Relaxed surfaces of Al4TiCa (P4/nmm)

Miller indices refer to the conventional cell with roughly a = 3.9 Å, c = 16.2 Å. A slab's termination, or an adsorbate's site, needn't be the most stable one. Unless it was free, the lattice is the bulk crystal's, which may come from another functional.

A (001) slab (8 Al, 2 Ca and 2 Ti atoms), relaxed in r2SCAN:
12
Lattice="3.8501 0 0 0 3.8501 0 0 0 28.7996" pbc="T T F"
Ca 2.888 2.888 7.55
Al 2.888 0.963 10.17
Al 0.963 2.888 10.17
Ti 0.963 0.963 12.267
Al 2.888 2.888 12.251
Al 2.888 0.963 14.4
Al 0.963 2.888 14.4
Al 0.963 0.963 16.548
Ti 2.888 2.888 16.533
Al 2.888 0.963 18.63
Al 0.963 2.888 18.63
Ca 0.963 0.963 21.249
